Relaxed structures: amorphous Ge19Te47S34

A learned potential made each cell by melting and quenching, and DFT then relaxed it at 0 K.

A cell of the glass, with its volume free (19 Ge, 34 S and 47 Te atoms), relaxed in r2SCAN+rVV10:
100
Lattice="14.6369 0 0 0 14.6369 0 0 0 14.6369" pbc="T T T"
Ge 8.585 1.143 0.006
Te 4.65 2.421 0.236
S 14.058 1.487 0.452
Te 6.282 10.104 0.771
S 10.061 11.903 0.815
S 0.994 8.698 1.052
Ge 2.708 14.402 1.143
Ge 13.874 14.021 1.167
Ge 13.415 8.886 1.252
S 2.674 1.968 1.564
S 4.723 13.57 1.7
Ge 10.598 6.896 1.802
S 9.744 8.988 1.96
S 7.983 0.796 2.13
Ge 5.737 0.947 2.061
S 1.079 13.37 2.282
S 13.446 10.792 2.39
Te 2.479 5.263 2.495
S 12.729 7.123 2.491
Ge 11.521 11.95 2.491
Te 6.934 6.387 2.64
Te 4.155 7.578 2.57
S 12.327 14.027 2.776
S 9.445 5.379 2.864
Te 12.261 3.637 3.682
Te 6.834 11.492 3.842
S 5.254 1.801 4.102
Te 0.102 2.637 4.134
Ge 9.772 9.457 4.168
Te 2.894 10.939 4.202
S 10.551 11.567 4.437
Te 3.365 0.608 4.944
S 7.706 9.569 5.014
Te 4.2 8.715 5.133
Te 6.089 5.532 5.216
Te 10.646 2.045 5.256
Te 0.399 10.694 5.348
Te 0.53 6.973 5.418
Te 1.78 4.529 5.509
Te 11.2 7.733 5.493
Te 7.143 13.583 5.623
Te 8.897 4.166 6.139
Te 12.785 13.838 6.428
Te 4.734 13.666 6.858
Te 7.422 6.527 7.419
Te 5.113 3.129 7.516
Te 7.704 2.127 7.601
Te 0.592 14.026 7.639
Te 12.928 2.596 7.833
Te 1.129 11.266 7.945
Te 11.797 5.092 8.023
Te 10.059 8.294 7.953
Te 12.574 9.718 7.985
Te 3.383 6.685 8.233
Te 0.637 7.631 8.155
Te 10.975 14.465 8.43
Te 6.392 10.093 8.552
Te 9.194 12.315 8.591
Te 0.481 4.025 9.237
Ge 4.778 1.839 9.759
Te 4.023 9.329 9.793
S 6.233 0.089 9.888
S 2.872 0.702 9.958
Te 3.071 5.236 10.549
Te 12.9 10.945 10.467
Ge 11.262 5.27 10.587
Ge 1.232 2.073 10.694
Ge 10.383 11.302 10.671
S 9.33 1.466 11.017
S 9.047 5.187 10.994
Ge 7.267 9.706 11
S 12.233 7.198 11.122
S 9.47 9.301 11.187
S 14.359 0.556 11.409
Ge 7.191 1.182 11.597
Te 5.77 3.375 11.599
Te 1.265 8.49 11.571
Te 4.355 11.643 11.829
S 11.875 3.61 11.967
Te 5.875 7.711 12.015
Ge 9.65 3.344 12.124
S 6.86 11.602 12.082
S 9.961 12.989 12.102
Te 1.293 11.121 12.352
S 1.778 2.904 12.727
Ge 0.732 1.037 13.341
Ge 12.373 7.041 13.344
S 7.136 14.577 13.479
S 2.246 14.042 13.622
S 14.135 5.805 13.943
Ge 1.191 7.282 13.94
S 12.473 9.199 13.914
S 13.268 12.821 13.986
Ge 11.061 13.26 13.993
S 8.525 3.34 14.081
Te 3.779 10.357 14.245
S 10.576 6.143 14.32
Te 7.498 7.844 14.265
S 10.776 0.808 14.437
Te 3.285 5.843 14.453

A cell of the glass, with its volume free (19 Ge, 34 S and 47 Te atoms), relaxed in r2SCAN+rVV10:
100
Lattice="14.7054 0 0 0 14.7054 0 0 0 14.7054" pbc="T T T"
S 10.331 1.629 0.292
S 14.158 1.872 0.28
S 9.315 8.488 0.435
Te 4.59 11.353 0.639
Te 13.393 9.091 0.688
Te 1.347 9.926 0.818
Te 6.797 3.142 0.947
Ge 2.351 5.723 1.029
S 11.779 4.681 1.08
Ge 12.194 2.5 1.162
S 2.96 3.627 1.416
Ge 13.733 5.588 1.68
Te 6.574 5.803 1.943
Te 14.321 12.841 1.897
Ge 14.284 0.672 2.167
S 8.568 11.758 2.195
Ge 8.451 9.53 2.259
S 13.288 7.561 2.587
Te 5.983 9.009 2.633
S 2.334 7.045 2.825
S 12.413 1.465 3.144
Ge 1.611 3.264 3.157
S 1.416 1.066 3.383
S 14.431 4.4 3.427
Te 10.954 12.42 3.485
Te 4.881 0.056 3.702
Te 9.096 0.498 3.835
S 9.882 8.662 3.773
Te 7.265 2.682 4.149
Te 2.873 10.75 4.127
Te 9.114 4.733 4.334
Te 13.659 12.723 4.556
Ge 2.85 5.995 4.747
Te 7.12 13.429 4.654
Ge 10.26 10.45 5.021
S 2.65 3.753 5.05
Te 5.392 5.767 5.235
Te 0.636 9.673 5.242
S 11.649 6.679 5.694
Te 6.007 8.352 5.826
S 10.386 3.328 5.972
S 8.404 10.917 6.191
Te 4.525 11.61 6.18
S 12.001 10.15 6.396
Te 3.839 14.34 6.407
Te 1.594 7.363 6.513
S 13.888 4.044 6.564
Ge 11.799 4.788 6.865
Ge 11.567 8.183 7.356
Te 7.094 14.421 7.493
Te 9.834 14.292 7.696
Te 5.497 2.787 8.016
S 1.547 2.028 8.235
Te 3.906 5.148 8.275
Ge 8.9 10.329 8.309
S 9.593 8.18 8.41
Te 8.005 3.988 8.492
Ge 14.4 3.241 8.551
S 13.385 8.012 8.639
Te 2.331 11.057 8.619
Te 5.764 7.752 8.67
Te 13.81 13.327 8.901
S 11.191 5.111 8.989
S 12.738 1.861 9.085
Te 6.569 10.378 9.39
Ge 1.094 0.212 9.519
Te 10.219 12.238 9.52
Te 3.429 13.633 9.526
Ge 12.961 6.181 9.866
S 0.075 4.866 10.045
Te 3.109 8.052 10.339
S 7.462 5.301 10.403
Te 0.156 11.252 10.353
Te 4.91 1.58 10.544
Te 3.619 5.35 11.027
Ge 13.21 1.52 11.247
S 0.651 1.027 11.602
S 8.948 2.316 11.648
Te 11.11 9.174 11.748
S 11.657 0.081 11.941
Te 7.877 13.604 11.95
S 1.144 8.242 11.95
Ge 7.879 4.172 12.331
Te 12.391 6.842 12.282
S 12.518 3.3 12.439
Te 6.615 7.921 12.478
Ge 10.771 1.939 12.85
Te 4.61 9.893 12.815
Te 12.671 11.198 12.846
Te 8.492 11.164 13.056
S 5.977 3.805 13.405
Te 4.204 0.57 13.455
S 9.195 5.528 13.531
Ge 2.49 8.463 13.692
Te 2.781 12.837 13.828
S 3.712 6.618 14.217
Te 6.713 14.61 14.262
S 0.393 5.712 14.646
Ge 7.779 6.918 14.622
Te 10.592 11.873 14.694

A cell of the glass, with its volume free (19 Ge, 34 S and 47 Te atoms), relaxed in r2SCAN+rVV10:
100
Lattice="14.762 0 0 0 14.762 0 0 0 14.762" pbc="T T T"
Te 7.212 2.783 0.224
Te 1.813 13.893 0.341
Te 13.043 8.178 0.632
Te 3.914 0.856 0.777
Ge 14.508 10.363 0.904
Te 3.942 4.997 0.972
S 7.304 9.888 1.148
Te 14.311 0.461 1.211
S 1.942 9.908 1.333
Te 10.05 5.452 1.539
Te 7.244 5.245 1.572
Te 9.678 1.198 1.949
Te 10.945 9.454 1.942
Te 8.048 13.55 1.917
Te 1.794 3.829 2.593
Te 12.035 3.191 2.808
Te 5.57 10.717 2.767
S 13.993 11.525 2.753
Te 6.625 0.944 3.514
Te 4.459 8.286 3.596
Ge 12.836 9.788 3.714
Te 11.293 0.027 3.938
Te 9.69 12.443 3.861
Te 14.53 7.684 3.988
Te 10.387 6.657 4.127
Te 3.881 0.432 4.186
Te 7.052 7.252 4.167
Te 3.148 12.349 4.213
Te 5.056 3.224 4.556
Te 2.327 5.683 4.623
Te 14.366 2.939 4.667
Ge 10.653 4.171 4.839
Te 7.77 9.732 5.207
Te 0.326 0.416 5.256
S 8.656 3.261 5.328
S 11.56 10.257 5.569
S 0.273 10.93 6.194
Ge 0.393 8.654 6.288
S 11.651 3.62 6.79
S 2.543 8.131 6.768
S 12.236 13.364 6.819
Ge 12.968 11.285 6.95
Te 6.17 13.028 6.888
Te 1.803 4.092 7.007
Te 3.57 12.089 6.972
Te 5.612 2.556 7.182
Ge 9.669 2.647 7.214
Te 10.022 6.563 7.42
S 9.425 0.435 7.529
Ge 13.947 14.626 7.588
Te 6.099 6.994 7.83
S 13.787 7.806 7.836
Te 8.431 8.758 7.785
Te 2.679 14.733 8.15
Te 4.204 4.58 8.439
S 12.925 1.331 8.905
S 0.701 13.556 8.858
Ge 2.602 8.396 8.997
S 12.635 10.957 9.138
S 1.765 2.287 9.302
S 9.052 3.275 9.275
Ge 14.098 9.326 9.431
S 1.398 10.239 9.401
Ge 6.325 13.455 9.432
Ge 8.781 1.081 9.585
Te 5.052 8.606 9.81
S 8.177 12.277 9.856
S 6.584 0.852 9.956
S 1.74 6.706 10.216
Ge 14.545 2.099 10.287
Te 10.902 6.38 10.453
S 13.778 4.185 10.577
S 4.569 12.753 10.65
S 10.065 0.283 11.236
Te 8.668 7.549 11.434
S 13.662 8.505 11.438
Te 6.641 5.6 11.765
Ge 8.913 13.211 11.775
Ge 1.022 8.025 11.88
S 0.227 0.816 12.081
S 6.846 10.292 12.302
S 2.261 9.85 12.358
Ge 5.774 12.257 12.466
Te 8.314 3.6 12.596
Ge 12.904 4.231 12.656
Te 4.342 1.628 12.911
S 11.823 6.089 12.873
S 7.143 13.925 12.994
Te 10.168 11.426 13.134
S 11.847 2.313 13.198
Te 3.393 4.22 13.17
Te 14.257 11.86 13.52
Ge 13.956 1.831 13.803
S 1.197 7.044 13.883
S 14.566 3.974 14.132
S 4.513 11.78 14.241
Ge 2.581 8.784 14.301
Ge 5.831 9.935 14.277
S 4.673 8.037 14.425
Te 11.991 13.123 14.379

A cell of the glass, with its volume free (19 Ge, 34 S and 47 Te atoms), relaxed in r2SCAN+rVV10:
100
Lattice="14.6996 0 0 0 14.6996 0 0 0 14.6996" pbc="T T T"
S 10.657 6.214 0.098
Te 11.996 0.009 0.293
Te 4.712 1.562 0.42
Te 7.611 11.79 0.364
S 8.194 3.54 0.486
Ge 8.598 5.73 0.725
Ge 5.478 6.974 0.948
Te 13.384 11.297 1.169
S 2.357 9.888 1.348
Te 1.089 5.99 1.771
S 5.877 8.968 1.851
Te 9.202 0.181 2.278
Te 1.304 3.33 2.338
S 5.181 5.236 2.332
Ge 9.012 2.785 2.416
Te 5.899 12.692 2.36
S 11.051 3.757 2.543
Te 9.89 11.233 2.536
Te 2.354 14.438 2.63
S 8.56 6.527 2.821
Ge 3.912 9.274 2.829
Te 13.467 6.721 3.08
S 13.161 1.111 3.364
Ge 6.943 5.277 3.728
Ge 11.109 0.435 4.007
Te 4.146 1.182 4.149
S 7.572 3.182 4.106
S 3.38 7.547 4.147
S 3.859 10.849 4.431
Te 10.948 9.508 4.47
Te 7.555 11.691 4.452
Te 1.025 12.962 4.551
Ge 11.329 3.709 4.747
Te 2.448 3.236 4.881
S 11.771 13.241 4.982
S 0.571 9.589 5.103
Ge 13.692 14.494 5.12
S 13.471 3.944 5.34
Ge 14.484 7.501 5.348
Ge 2.739 9.211 5.496
S 10.391 1.874 5.584
S 10.32 5.512 5.589
S 6.427 6.239 5.704
Te 6.434 13.717 6.087
S 1.32 6.255 6.437
Te 9.683 10.662 6.652
Te 12.58 7.638 7.077
S 13.465 0.639 7.205
Ge 13.417 2.902 7.304
Te 7.373 9.181 7.412
Ge 6.541 4.888 7.527
S 3.356 8.997 7.598
Ge 10.168 4.817 7.707
Te 9.702 13.986 7.68
Te 2.299 14.658 7.743
Te 4.755 3.034 7.77
S 8.327 3.61 7.912
Te 0.958 12.122 7.899
Ge 1.712 7.592 8.279
Te 5.103 12.683 8.379
S 11.577 3.332 8.587
Te 0.667 3.936 8.699
S 10.06 6.794 8.729
Te 14.228 9.039 8.78
Te 7.051 10.999 9.43
Te 6.064 6.589 9.523
Te 11.218 12.498 9.47
Te 8.048 0 9.742
S 2.57 6.461 9.886
Te 2.422 0.882 10.309
Te 5.818 2.523 10.314
Ge 8.543 6.66 10.351
Te 12.214 0.084 10.534
S 0.408 2.336 10.481
Te 0.563 12.013 10.618
S 8.728 8.695 11.3
Te 9.85 1.307 11.382
S 8.891 4.919 11.726
Te 3.129 12.361 11.658
S 11.998 7.065 11.779
S 12.216 10.466 11.891
Te 4.566 4.321 11.954
Te 0.765 5.809 12.24
Ge 10.738 8.813 12.315
Te 4.297 9.87 12.254
S 12.143 3.603 12.619
Ge 10.853 5.389 12.708
Te 6.287 12.996 12.918
Te 0.343 8.366 13.151
Te 2.884 2.627 13.317
Te 6.909 0.919 13.535
S 10.766 13.244 13.525
Te 14.496 0.337 13.874
Ge 11.646 11.211 13.969
S 7.104 6.762 14.146
Ge 2.739 8.821 14.088
Te 13.878 4.476 14.211
Te 0.596 12.32 14.164
S 3.631 6.759 14.398
S 10.206 9.514 14.382

A cell of the glass, with its volume free (19 Ge, 34 S and 47 Te atoms), relaxed in r2SCAN+rVV10:
100
Lattice="14.7124 0 0 0 14.7124 0 0 0 14.7124" pbc="T T T"
Te 6.553 13.876 0.149
Te 14.68 1.69 0.259
S 7.885 9.477 0.34
Te 12.951 3.624 0.919
Te 14.564 5.946 0.943
Te 4.464 12.002 0.991
Te 6.683 3.08 1.223
Te 2.356 4.872 1.155
Te 12.855 10.288 1.525
S 9.289 12.716 1.49
Ge 9.86 0.189 1.78
S 4.96 7.941 1.876
S 8.417 6.749 2.144
Te 2.248 10.148 2.089
Te 3.379 1.403 2.184
Te 0.118 11.882 2.42
S 11.963 0.193 2.576
Ge 8.057 4.627 2.746
Te 0.748 0.897 2.8
S 11.835 6.982 2.992
Te 4.409 13.766 3.217
Ge 6.528 7.107 3.262
S 8.43 0.509 3.497
S 9.956 3.681 3.474
S 9.408 9.598 3.46
Ge 8.707 12.982 3.664
Te 2.681 5.819 3.755
S 6.316 5.062 4.122
Ge 11.139 5.356 4.39
S 6.899 11.886 4.36
Ge 10.914 8.307 4.542
Te 3.4 10.275 4.693
Ge 11.644 14.334 4.706
Ge 7.861 9.934 4.991
S 1.986 4.005 5.147
S 6.316 8.351 5.13
S 10.364 12.551 5.079
S 12.958 4.361 5.215
S 1.77 11.899 5.394
Te 3.992 2.624 5.487
S 13.649 13.772 5.498
S 9.978 6.666 5.791
Te 14.624 8.012 5.774
Te 12.544 9.844 5.833
Te 2.768 14.123 5.91
S 11.187 1.268 6.147
Te 6.882 1.235 6.603
Ge 13.152 0.621 7.037
Te 13.695 5.779 7.037
S 8.808 10.003 6.995
Te 8.362 3.492 7.176
S 0.014 2.164 7.318
S 5.043 10.837 7.492
S 3.686 7.481 7.706
Ge 4.55 3.443 7.928
Te 6.369 5.296 7.864
Te 0.443 11.116 8.071
Ge 7.133 10.638 8.395
Te 2.312 13.28 8.768
S 2.637 4.149 8.863
Ge 4.549 9.171 8.916
Te 5.464 1.183 8.968
Te 11.224 3.271 9.078
S 13.068 14.581 9.133
Te 8.046 12.935 9.168
Ge 2.872 6.279 9.427
Ge 14.441 1.63 9.508
Te 11.162 11.373 9.625
S 6.611 8.927 9.765
S 0.806 6.998 9.866
Te 13.651 10.105 10.08
S 3.05 9.818 10.436
Te 1.948 0.782 10.53
Te 9.99 1.322 10.553
Te 11.158 7.474 10.749
Te 9.278 5.417 10.818
Te 13.429 3.544 10.909
S 4.391 6.47 11.08
Te 4.714 13.102 11.46
Te 7.627 2.463 11.732
Te 7.47 12.85 11.913
Ge 0.615 6.307 12.031
Ge 3.537 8.313 12.036
Te 10.873 12.341 12.211
Te 1.488 3.927 12.439
Te 12.625 14.363 12.63
Te 4.653 2.771 12.806
Te 12.876 6.779 12.897
Ge 8.598 6.318 13.15
Te 9.432 8.791 13.198
Te 0.178 12.723 13.218
S 1.787 7.823 13.273
S 4.893 9.543 13.312
Te 13.751 10.305 13.519
Te 4.249 0.214 13.595
S 6.427 6.247 13.725
Ge 8.557 2.974 14.168
S 9.764 4.858 14.479
S 10.085 1.314 14.602
Ge 6.113 8.236 14.66

A cell of the glass, with its volume free (19 Ge, 34 S and 47 Te atoms), relaxed in r2SCAN+rVV10:
100
Lattice="14.8116 0 0 0 14.8116 0 0 0 14.8116" pbc="T T T"
Te 11.505 6.063 0.272
Te 8.404 2.602 0.579
Te 1.233 14.093 0.668
Te 1.626 2.07 0.813
Te 14.555 8.402 0.816
S 12.476 2.076 0.888
Te 5.205 6.05 0.897
S 4.976 0.921 1.324
Te 2.459 5.55 1.298
Te 7.034 9.881 1.715
Te 3.318 9.951 1.723
Te 11.492 12.907 1.896
Ge 7.062 1.092 2.183
S 14.221 4.87 2.311
Te 0.697 10.433 2.429
Te 8.564 7.668 2.492
S 7.864 13.867 2.492
Ge 13.062 2.939 2.87
Te 11.881 10.338 2.9
S 2.146 13.722 2.871
Ge 3.863 0.325 3.151
S 4.073 8.38 3.504
Ge 2.686 6.629 3.649
S 11.11 3.813 3.667
Te 6.892 6.063 3.89
S 6.955 2.429 3.952
S 14.064 1.501 4.05
S 3.091 2.203 4.094
S 12.138 7.279 4.085
Te 11.61 14.62 4.058
Ge 13.972 5.981 4.22
Ge 9.105 13.817 4.41
S 0.769 7.462 4.488
S 5.118 14.024 4.605
S 8.617 11.648 4.895
S 3.579 5.299 5.203
Ge 10.599 10.702 5.159
Ge 6.375 0.879 5.435
Ge 11.734 4.003 5.782
Te 4.827 10.614 5.856
S 13.879 4.64 6.011
Ge 3.188 1.549 6.217
Ge 11.483 7.437 6.215
S 9.782 8.862 6.178
S 8.207 0.01 6.263
Te 6.777 7.076 6.534
S 11.937 11.755 6.639
S 2.546 14.244 6.6
S 11.076 2.085 6.724
Ge 4.206 6.776 6.81
S 10.53 5.534 6.91
S 5.254 1.979 7.015
Te 2.839 9.034 6.973
S 13.944 14.792 7.128
S 1.771 2.568 7.591
S 13.073 8.238 7.578
Te 5.298 12.492 7.842
Ge 1.114 0.44 8.007
Ge 12.594 1.388 8.223
Ge 12.144 10.204 8.219
Te 1.359 6.281 8.54
S 3.686 5.617 8.675
Te 7.814 12.001 8.831
Te 7.146 4.627 8.965
Te 13.744 3.239 9.635
Te 8.44 7.009 9.65
S 10.415 9.918 9.632
S 13.496 11.184 9.7
Te 7.688 0.607 9.834
Te 4.967 0.476 9.953
Te 2.453 12.32 10.001
S 1.444 14.703 10.115
Te 11.386 14.783 10.069
Te 3.628 9.306 10.251
Te 1.165 7.981 10.7
Te 10.591 5.981 10.924
Te 6.477 10.879 11.055
Te 7.76 3.094 11.204
Ge 11.851 10.714 11.184
Te 2.488 2.85 11.359
Ge 12.666 1.737 11.473
Te 0.872 11.599 12.174
Te 8.29 9.293 12.422
Te 3.433 5.143 12.525
S 12.451 9.03 12.567
Te 4.714 0.544 12.722
S 11.163 2.926 12.66
S 14.152 0.741 12.827
Te 11.214 12.599 12.776
Te 4.17 9.244 12.992
Ge 0.712 2.466 13.249
S 14.411 4.416 13.347
Te 9.345 5.903 13.427
Te 8.943 0.541 13.573
Te 6.789 13.683 13.606
Te 5.724 4.051 13.798
Te 3.066 11.752 13.83
Ge 12.463 3.775 14.285
Te 13.206 10.539 14.332
Te 8.901 10.804 14.69
